Relaxed structures from a DFT study of a regular Si-Si bond near the interface of SiO2 on Si(001)

They can include metastable forms and reference structures, such as a clean host or a free molecule. Learned potentials proposed many of the starting structures, and made any amorphous part.

A reaction's end (H9NO86Si166), relaxed in HSE06:
262
Lattice="12.1738 0 0 0 12.1738 0 -0.3008 0.1299 29.8115" pbc="T T T"
O 0.953 8.354 0.048
Si 9.354 11.286 0.129
O 5.961 6.108 0.155
O 3.792 1.382 0.295
Si 2.452 8.967 0.425
Si 2.238 0.933 0.59
O 10.444 10.191 0.572
Si 4.477 5.574 0.666
Si 7.44 6.668 0.713
Si 11.704 7.735 0.679
Si 7.116 10.587 0.662
Si 5.267 1.912 0.777
Si 11.881 3.935 0.802
O 9.799 0.413 0.962
Si 9.517 3.336 0.967
Si 2.311 10.99 1.719
Si 3.504 7.358 1.851
Si 6.101 0.074 1.979
Si 1.093 2.448 1.992
Si 12.076 5.912 2.017
Si 7.184 8.623 1.981
Si 10.905 9.477 1.989
Si 4.803 3.757 2.104
Si 8.388 5.025 2.086
Si 9.627 1.419 2.241
Si 0.52 10.431 3.218
Si 4.158 11.563 3.184
Si 2.902 3.157 3.346
Si 1.751 6.659 3.286
Si 5.304 8.03 3.274
Si 6.623 4.306 3.444
Si 10.234 5.58 3.426
Si 9.027 9.112 3.372
Si 7.791 0.694 3.474
Si 11.557 1.783 3.469
Si 3.532 1.233 4.584
Si 1.118 8.558 4.579
Si 10.859 3.688 4.709
Si 2.346 4.933 4.747
Si 5.974 6.198 4.67
Si 4.732 9.814 4.667
Si 8.431 10.973 4.708
Si 7.192 2.498 4.812
Si 9.639 7.363 4.798
Si 12.113 12.125 4.757
Si 1.77 0.625 6.041
Si 5.319 1.845 6.037
Si 11.512 7.984 6.048
Si 2.916 9.164 6.007
Si 6.58 10.378 6.038
Si 9.052 3.084 6.097
Si 0.503 4.314 6.062
Si 4.185 5.542 6.06
Si 7.784 6.748 6.083
Si 10.251 11.566 6.076
Si 5.972 0.033 7.394
Si 9.658 1.241 7.415
Si 1.13 2.468 7.384
Si 4.763 3.687 7.394
Si 8.415 4.913 7.428
Si 12.086 6.142 7.407
Si 3.554 7.361 7.402
Si 7.191 8.569 7.43
Si 10.869 9.766 7.442
Si 2.343 10.978 7.399
Si 7.811 0.646 8.744
Si 11.483 1.866 8.755
Si 2.945 3.086 8.75
Si 6.587 4.278 8.766
Si 10.257 5.528 8.759
Si 1.739 6.73 8.76
Si 5.377 7.943 8.783
Si 9.031 9.15 8.786
Si 0.52 10.404 8.774
Si 4.16 11.581 8.758
Si -0.087 0.062 10.125
Si 3.55 1.252 10.097
Si 7.221 2.465 10.118
Si 10.886 3.699 10.113
Si 2.361 4.904 10.119
Si 5.976 6.096 10.139
Si 9.624 7.308 10.142
Si 1.112 8.554 10.099
Si 4.773 9.772 10.122
Si 8.424 11.004 10.105
Si 5.382 1.848 11.446
Si 2.938 9.14 11.443
Si 1.737 0.665 11.484
Si 9.051 3.106 11.467
Si 0.557 4.277 11.474
Si 4.159 5.497 11.521
Si 7.805 6.677 11.511
Si 11.468 7.928 11.456
Si 6.6 10.398 11.46
Si 10.247 11.63 11.457
Si 9.669 1.3 12.818
Si 4.796 3.64 12.844
Si -0.043 6.105 12.803
Si 3.523 7.349 12.849
Si 7.178 8.55 12.78
Si 10.821 9.768 12.761
Si 2.322 10.962 12.764
Si 5.989 12.224 12.821
Si 1.18 2.485 12.89
Si 8.435 4.863 12.918
Si 8.98 9.199 14.107
Si 0.491 10.318 14.079
Si 4.137 11.55 14.117
Si 7.819 0.746 14.152
Si 11.49 1.898 14.201
Si 10.349 5.51 14.175
Si 1.729 6.695 14.239
Si 5.367 7.975 14.156
Si 3.046 3.01 14.281
Si 6.565 4.222 14.274
Si 9.709 7.402 15.417
Si 8.368 11.066 15.424
Si -0.106 12.146 15.402
Si 5.969 6.162 15.481
Si 1.046 8.54 15.547
Si 4.77 9.781 15.531
Si 3.594 1.095 15.612
Si 10.924 3.711 15.618
Si 2.501 4.894 15.588
Si 7.134 2.385 15.735
Si 7.938 6.588 16.639
Si 10.281 11.428 16.711
Si 1.78 0.089 16.774
Si 8.882 3.549 16.848
Si 2.832 9.344 16.801
Si 6.439 10.919 16.758
Si 0.686 4.315 16.913
Si 11.243 8.451 16.867
Si 5.533 1.03 16.994
Si 4.301 5.567 17.005
O 8.292 5.058 17.099
O 10.734 9.946 17.236
O 2.327 10.812 17.296
O 0.402 5.764 17.594
H 4.786 4.337 17.697
H 10.039 0.133 17.884
O 7.844 7.614 17.902
O 3.076 8.41 18.138
O 6.884 10.146 18.148
O 1.271 0.755 18.165
O 1.072 3.335 18.161
O 9.226 3.081 18.378
O 11.325 7.821 18.369
Si 4.147 7.293 18.643
Si 11.7 6.329 18.823
Si 7.027 8.671 18.801
O 5.538 8.069 18.945
Si 1.6 2.074 19.013
O 10.374 5.437 18.965
Si 4.616 1.314 19.212
O 3.207 2.16 19.229
Si 9.659 4.118 19.552
O 4.332 12.001 19.832
O 3.72 6.717 20.125
O 5.643 2.099 20.189
O 0.396 6.326 20.16
O 7.826 8.822 20.192
O 0.78 1.943 20.401
O 10.738 3.362 20.446
O 8.379 4.606 20.373
H 2.16 10.972 20.644
O 6.064 5.726 20.763
H 2.455 7.922 21.031
O 8.014 1.476 21.131
Si 11.539 2.167 21.137
O 8.687 11.147 21.121
Si 3.486 11.381 21.097
O 10.591 0.845 21.163
Si 4.707 6.35 21.383
Si 6.554 2.035 21.523
Si 7.27 4.928 21.475
Si 8.13 9.684 21.526
Si 0.573 6.962 21.629
Si 9.108 0.42 21.671
O 1.749 8.059 21.669
O 4.254 10.118 21.748
O 6.722 3.535 22.093
O 11.384 7.687 22.064
O 3.359 0.362 22.227
O 5.055 7.688 22.202
O 4.018 5.231 22.314
O 6.755 9.764 22.355
O 9.249 9.046 22.473
O 11.829 2.667 22.647
O 0.848 5.696 22.599
Si 5.26 9.231 22.633
O 5.861 1.106 22.662
O 7.816 5.86 22.675
O 10.002 4.597 23.112
Si 4.335 1.156 23.232
O 3.88 2.696 23.194
Si 10.424 8.252 23.213
O 9.046 0.467 23.294
Si 3.906 4.248 23.598
Si 11.038 3.541 23.742
Si 8.969 5.659 23.79
Si 1.113 5.335 24.139
O 9.761 7.038 24.054
O 11.28 9.161 24.249
O 5.017 9.369 24.232
O 2.491 4.544 24.312
O 11.319 0.239 24.503
Si 9.872 0.934 24.587
O 10.135 2.532 24.634
O 4.25 0.468 24.702
O -0.077 4.348 24.664
O 5.096 4.502 24.657
O 1.142 6.701 24.98
O 1.713 11.991 25.005
O 8.393 5.111 25.165
O 4.859 7.009 25.224
Si 5.47 8.469 25.51
Si 0.24 12.152 25.648
O 7.091 8.507 25.672
Si 3.109 12.275 25.788
Si 5.105 5.554 25.897
Si 11.199 9.363 25.862
O 9.104 0.592 25.951
O 9.618 9.386 26.162
O -0.234 10.744 26.326
H 9.911 3.281 26.351
Si 1.178 7.38 26.441
O 2.301 8.537 26.482
O 0.335 1.317 26.602
O -0.256 8.122 26.638
O 6.475 5.684 26.685
Si 8.088 9.312 26.661
O 7.507 10.824 26.734
O 3.346 11.005 26.748
O 2.931 1.379 26.773
H 10.551 4.706 26.838
Si 7.999 4.968 26.754
O 3.838 5.145 26.824
O 4.841 8.973 26.923
N 9.788 4.058 26.994
O 7.33 3.526 27.227
Si 8.309 12.141 27.2
Si 3.346 9.481 27.273
Si 1.586 1.928 27.49
O 1.489 6.184 27.504
O 1.789 3.547 27.63
Si 2.573 4.986 27.795
O 8.689 6.081 27.767
O 7.299 1.027 27.855
H 9.872 3.707 27.94
O 8.139 8.649 28.134
O 9.341 11.705 28.366
Si 7.235 2.526 28.459
Si 8.689 7.281 28.836
O 1.275 1.232 28.921
O 2.994 9.387 28.854
H -0.185 4.282 29.199
H 6.018 10.503 29.238
O 5.865 2.571 29.32
O 3.163 5.182 29.294
O 8.52 2.9 29.387
O 10.224 7.525 29.384

A reaction's end (H9NO86Si166), relaxed in HSE06:
262
Lattice="12.1738 0 0 0 12.1738 0 -0.3008 0.1299 29.8115" pbc="T T T"
O 3.807 1.347 0.201
Si 9.327 11.235 0.157
O 5.684 5.898 0.286
N 9.115 7.241 0.342
O 10.348 10.002 0.413
Si 2.255 0.909 0.533
Si 7.191 6.635 0.532
Si 12.012 7.669 0.479
H 9.147 8.248 0.487
Si 2.686 8.997 0.461
Si 5.274 1.889 0.701
Si 7.072 10.538 0.668
Si 11.859 3.86 0.76
Si 4.217 5.443 0.764
Si 9.507 3.214 0.924
H 9.718 6.827 1.049
O 9.901 0.177 1.158
Si 2.357 10.992 1.712
Si 10.955 9.355 1.823
Si 8.23 4.923 1.908
Si 12.057 5.863 1.943
Si 3.465 7.314 1.938
Si 6.089 0.064 1.951
Si 1.068 2.38 1.962
Si 7.054 8.527 1.955
Si 4.698 3.635 2.124
Si 9.634 1.346 2.28
Si 0.501 10.385 3.132
Si 4.162 11.555 3.193
Si 10.12 5.522 3.285
Si 1.671 6.636 3.303
Si 5.256 7.971 3.336
Si 9.013 9.018 3.256
Si 2.833 3.056 3.376
Si 6.554 4.239 3.391
Si 7.766 0.653 3.467
Si 11.552 1.749 3.477
Si 3.496 1.172 4.622
Si 10.823 3.678 4.645
Si 1.056 8.538 4.566
Si 8.417 10.889 4.634
Si 2.307 4.886 4.727
Si 5.951 6.124 4.666
Si 9.596 7.292 4.723
Si 4.695 9.785 4.675
Si 12.089 12.057 4.719
Si 7.15 2.46 4.79
Si 1.726 0.55 6.043
Si 5.293 1.806 6.041
Si 0.456 4.285 6.034
Si 4.15 5.489 6.045
Si 11.45 7.935 6.011
Si 2.868 9.131 5.996
Si 6.571 10.326 6.008
Si 10.217 11.506 6.03
Si 9.025 3.054 6.053
Si 7.765 6.694 6.055
Si 9.631 1.197 7.365
Si 1.085 2.424 7.352
Si 4.731 3.645 7.391
Si 8.397 4.87 7.408
Si 12.053 6.109 7.385
Si 3.521 7.319 7.379
Si 7.168 8.518 7.405
Si 10.824 9.716 7.417
Si 2.305 10.924 7.412
Si 5.961 12.157 7.374
Si 7.795 0.609 8.72
Si 11.446 1.821 8.728
Si 2.904 3.041 8.729
Si 10.232 5.489 8.746
Si 1.708 6.69 8.742
Si 4.141 11.536 8.743
Si 6.565 4.242 8.751
Si 5.349 7.903 8.76
Si 8.997 9.107 8.773
Si 0.474 10.348 8.765
Si 3.525 1.212 10.078
Si 7.203 2.427 10.1
Si 10.861 3.657 10.095
Si 2.332 4.862 10.102
Si 5.953 6.06 10.124
Si 9.601 7.27 10.132
Si 1.083 8.508 10.091
Si 4.753 9.731 10.11
Si 8.401 10.967 10.09
Si 12.055 12.194 10.106
Si 5.36 1.812 11.427
Si 2.914 9.103 11.429
Si 10.223 11.591 11.447
Si 1.709 0.626 11.464
Si 9.029 3.07 11.455
Si 0.532 4.237 11.462
Si 4.135 5.458 11.504
Si 7.781 6.643 11.5
Si 11.444 7.887 11.455
Si 6.579 10.366 11.451
Si 2.3 10.929 12.749
Si 9.651 1.265 12.807
Si 4.782 3.603 12.831
Si -0.063 6.062 12.8
Si 3.503 7.312 12.835
Si 7.161 8.518 12.773
Si 10.807 9.734 12.758
Si 5.968 12.195 12.812
Si 1.157 2.446 12.88
Si 8.416 4.83 12.908
Si 7.802 0.723 14.145
Si 5.345 7.946 14.145
Si 8.966 9.164 14.101
Si 0.478 10.29 14.079
Si 4.111 11.521 14.106
Si 11.468 1.859 14.199
Si 10.329 5.471 14.175
Si 1.714 6.661 14.232
Si 3.029 2.974 14.265
Si 6.55 4.193 14.268
Si 9.705 7.37 15.415
Si 8.352 11.037 15.409
Si -0.117 12.115 15.415
Si 5.956 6.137 15.474
Si 1.04 8.511 15.544
Si 4.745 9.754 15.52
Si 3.572 1.065 15.606
Si 10.9 3.669 15.622
Si 2.497 4.859 15.575
Si 7.13 2.365 15.738
Si 7.926 6.571 16.63
Si 6.414 10.906 16.729
Si 10.259 11.394 16.707
Si 2.82 9.313 16.814
Si 1.769 12.238 16.797
Si 8.869 3.535 16.885
Si 0.677 4.276 16.887
Si 11.242 8.424 16.866
Si 5.519 1.016 16.976
Si 4.293 5.539 17.004
O 8.273 5.046 17.11
O 10.708 9.912 17.234
O 2.309 10.781 17.312
O 0.379 5.74 17.529
H 4.785 4.309 17.691
H 10.01 0.098 17.88
O 7.833 7.616 17.879
O 6.848 10.143 18.126
O 1.288 0.743 18.195
O 1.062 3.322 18.157
O 3.076 8.378 18.151
O 9.204 3.1 18.429
O 11.366 7.806 18.374
Si 4.152 7.262 18.656
Si 11.731 6.302 18.796
Si 7.018 8.673 18.778
Si 1.613 2.078 19.025
O 10.387 5.441 18.963
O 5.54 8.048 18.951
Si 4.625 1.321 19.199
O 3.223 2.179 19.219
Si 9.687 4.133 19.589
O 4.329 12.016 19.83
O 0.486 6.244 20.096
O 3.761 6.68 20.149
O 5.668 2.097 20.171
O 7.837 8.864 20.151
O 0.824 1.973 20.434
O 10.79 3.387 20.46
O 8.459 4.648 20.474
H 2.168 11.002 20.692
O 6.14 5.749 20.816
H 2.43 7.987 21.031
O 8.057 1.481 21.079
Si 3.506 11.407 21.112
O 10.642 0.872 21.173
Si 11.583 2.2 21.177
O 8.753 11.165 21.161
Si 4.763 6.355 21.406
Si 6.596 2.019 21.492
Si 8.168 9.698 21.493
Si 7.314 4.922 21.55
Si 0.602 6.889 21.567
O 1.679 8.085 21.621
Si 9.157 0.458 21.678
O 4.286 10.138 21.741
O 11.334 7.483 21.959
O 6.748 3.51 22.097
O 3.412 0.384 22.249
O 5.083 7.713 22.203
O 6.802 9.78 22.337
O 4.12 5.242 22.379
O 9.282 8.98 22.385
O 5.933 1.063 22.627
O 0.966 5.669 22.564
Si 5.304 9.256 22.614
O 11.842 2.697 22.694
O 7.801 5.798 22.824
Si 10.464 8.187 23.103
Si 4.428 1.144 23.242
O 4.021 2.697 23.234
O 10.02 4.587 23.208
O 9.075 0.584 23.294
Si 3.987 4.242 23.645
Si 11.087 3.553 23.837
Si 9.015 5.657 23.883
O 11.437 9.124 24.004
Si 1.205 5.342 24.119
O 9.786 7.063 24.066
O 5.076 9.398 24.216
O 2.55 4.498 24.319
O 11.384 0.278 24.397
Si 9.939 0.973 24.596
O 4.363 0.458 24.715
O -0.004 4.41 24.677
O 10.216 2.556 24.76
O 5.118 4.522 24.774
O 1.328 6.732 24.918
O 1.817 12.047 24.901
O 4.887 7.047 25.244
O 8.517 5.144 25.327
Si 5.538 8.505 25.487
Si 0.329 12.178 25.515
O 7.168 8.489 25.605
Si 11.312 9.399 25.603
O 9.707 9.537 25.771
Si 3.177 12.284 25.763
O 9.202 0.479 25.928
Si 5.041 5.614 25.971
O -0.106 10.734 26.134
Si 1.22 7.393 26.388
O -0.217 8.152 26.418
O 0.387 1.292 26.524
Si 8.282 9.286 26.47
O 2.365 8.515 26.593
O 3.358 11.001 26.72
O 2.974 1.379 26.754
Si 7.883 5.083 26.805
O 6.418 5.755 26.8
O 7.627 10.728 26.798
O 3.804 5.23 26.927
O 4.937 9.029 26.895
Si 8.35 12.126 27.176
O 7.561 3.58 27.272
Si 3.44 9.496 27.294
Si 1.601 1.91 27.44
O 1.403 6.174 27.451
O 7.262 1.042 27.646
O 1.766 3.53 27.551
Si 2.467 4.987 27.808
O 8.943 5.826 27.817
O 8.681 8.446 27.792
Si 7.296 2.469 28.41
O 9.309 11.827 28.439
Si 9.402 7.21 28.52
O 10.978 7.389 28.847
O 1.276 1.215 28.87
H 6.89 7.142 28.913
O 3.236 9.438 28.901
O 5.902 2.549 29.25
H -0.221 4.184 29.153
H 6.025 10.494 29.206
O 8.563 2.623 29.392
O 2.902 5.121 29.36
O 0.941 8.488 29.807
